Relaxed structures from a DFT study of the recoil ejection of Cl from the surface of β-Si3N4(0001) with 6.0 NH2 and 6.0 NH per nm², then modified (NH2 replaced by Cl: 0.7 per nm²)

They can include metastable forms, forms that only their symmetry keeps from distorting, and reference structures, such as a clean host or a free molecule. Many lattices were held, and may come from another functional. Learned potentials proposed many of the starting structures, and made any amorphous part.

A slab (1 Cl, 43 H, 68 N and 45 Si atoms), relaxed in r2SCAN with the first 60 atoms held:
157
Lattice="13.1581 0 0 -6.5791 11.3953 0 0 0 23.3" pbc="T T F"
H 10.907 0.976 2
H 6.859 1.361 2
H 1.971 1.461 2
H 4.328 4.775 2
H 0.28 5.159 2
H 8.55 5.26 2
H -2.251 8.573 2
H 6.859 8.958 2
H 1.971 9.058 2
H 4.546 1.866 2.36
H -0.657 2.727 2.36
H 9.269 3.005 2.359
H -2.033 5.664 2.36
H 5.922 6.525 2.36
H 2.689 6.803 2.359
H 4.546 9.463 2.36
H -0.657 10.323 2.36
H -3.89 10.602 2.359
N 8.772 0 3.197
Si 10.487 0.212 3.197
Si 7.731 1.379 3.197
Si 1.52 2.207 3.197
N -0.203 2.392 3.197
N 4.609 2.426 3.197
N 8.752 2.779 3.197
N 2.193 3.798 3.197
Si 3.908 4.011 3.197
Si 1.152 5.177 3.197
Si 8.099 6.006 3.197
N -1.97 6.225 3.197
N 6.376 6.191 3.197
N 2.173 6.577 3.197
N -4.386 7.597 3.197
Si -2.672 7.809 3.197
Si 7.731 8.975 3.197
Si 1.52 9.804 3.197
N -0.203 9.989 3.197
N 4.609 10.023 3.197
N -4.406 10.375 3.197
N 4.386 0 4.649
N 10.985 1.02 4.649
N 1.97 1.372 4.649
N 6.783 1.406 4.649
Si 5.059 1.591 4.649
Si -1.152 2.42 4.649
Si 9.251 3.586 4.649
N -2.193 3.799 4.649
N 4.406 4.818 4.649
N 0.203 5.205 4.649
N 8.549 5.171 4.649
Si -1.52 5.389 4.649
Si 5.427 6.218 4.649
Si 2.672 7.384 4.649
N 4.386 7.597 4.649
N -2.173 8.617 4.649
N 1.97 8.969 4.649
N 6.782 9.003 4.649
Si 5.059 9.188 4.649
Si -1.152 10.017 4.649
Si -3.908 11.183 4.649
N 8.773 0 6.129
Si 10.493 0.2 6.104
Si 7.737 1.388 6.103
Si 1.505 2.208 6.103
N -0.221 2.391 6.095
N 4.619 2.413 6.094
N 8.753 2.797 6.094
N 2.193 3.798 6.13
Si 3.914 3.997 6.103
Si 1.16 5.188 6.102
Si 8.087 6.01 6.1
N -1.963 6.212 6.096
N 6.361 6.185 6.098
N 2.181 6.591 6.094
N -4.387 7.599 6.126
Si -2.665 7.8 6.102
Si 7.737 8.991 6.102
Si 1.506 9.805 6.103
N -0.22 9.986 6.094
N 4.617 10.009 6.093
N -4.399 10.391 6.095
N 4.385 -0.001 7.649
N 10.989 1.002 7.556
N 1.952 1.379 7.557
N 6.792 1.406 7.552
Si 5.076 1.585 7.556
Si -1.165 2.405 7.559
Si 9.247 3.593 7.558
N -2.193 3.799 7.65
N 4.409 4.8 7.558
N 0.217 5.215 7.556
N 8.541 5.179 7.564
Si -1.501 5.383 7.554
Si 5.409 6.204 7.556
Si 2.666 7.401 7.557
N -2.169 8.601 7.554
N 1.951 8.973 7.556
N 6.792 9.02 7.553
Si 5.072 9.187 7.558
Si -1.162 10.006 7.558
Si -3.913 11.202 7.558
N 4.386 7.597 7.65
N -0.156 2.415 8.937
N 4.566 2.455 8.934
N 8.739 2.715 8.916
N 6.416 6.214 8.943
N -2.012 6.261 8.93
N 2.171 6.524 8.937
N -0.16 10.007 8.942
N 4.565 10.056 8.936
N -4.415 10.332 8.94
Si 10.471 0.233 9.025
Si 7.718 1.359 9.02
Si 1.538 2.209 9.023
Si 3.898 4.023 9.024
Si 1.146 5.161 9.02
Si 8.101 6.045 8.987
Si -2.68 7.831 9.018
Si 7.715 8.973 9.018
Si 1.537 9.802 9.023
N -4.387 7.609 9.146
N 2.192 3.798 9.186
N 2.189 11.391 9.183
H 4.177 1.82 9.634
H -0.517 3.065 9.637
H 2.928 6.485 9.625
H 6.072 6.885 9.635
H 4.158 9.422 9.628
H -3.664 10.293 9.633
H -0.498 10.689 9.626
H 9.397 2.79 9.689
H -2.256 5.637 9.695
N 10.918 1.12 10.435
N 6.72 1.288 10.428
N 2.095 1.381 10.432
N 4.34 4.922 10.431
N 0.152 5.107 10.436
N -2.261 8.714 10.437
N 6.728 8.87 10.426
N 2.1 8.971 10.429
H 1.775 0.432 10.584
H 11.902 1.297 10.595
H 6.099 2.075 10.581
H 5.326 5.089 10.597
H -0.428 5.914 10.631
H 1.787 8.019 10.574
H -1.284 8.936 10.588
H 6.062 9.611 10.607
Cl 8.593 5.123 10.81
H 10.447 0.839 11.287
H 7.239 1.078 11.275
H 2.061 1.925 11.287
H 3.878 4.616 11.281
H 0.65 4.817 11.271
H -2.709 8.387 11.286
H 7.204 8.569 11.269
H 2.054 9.512 11.285
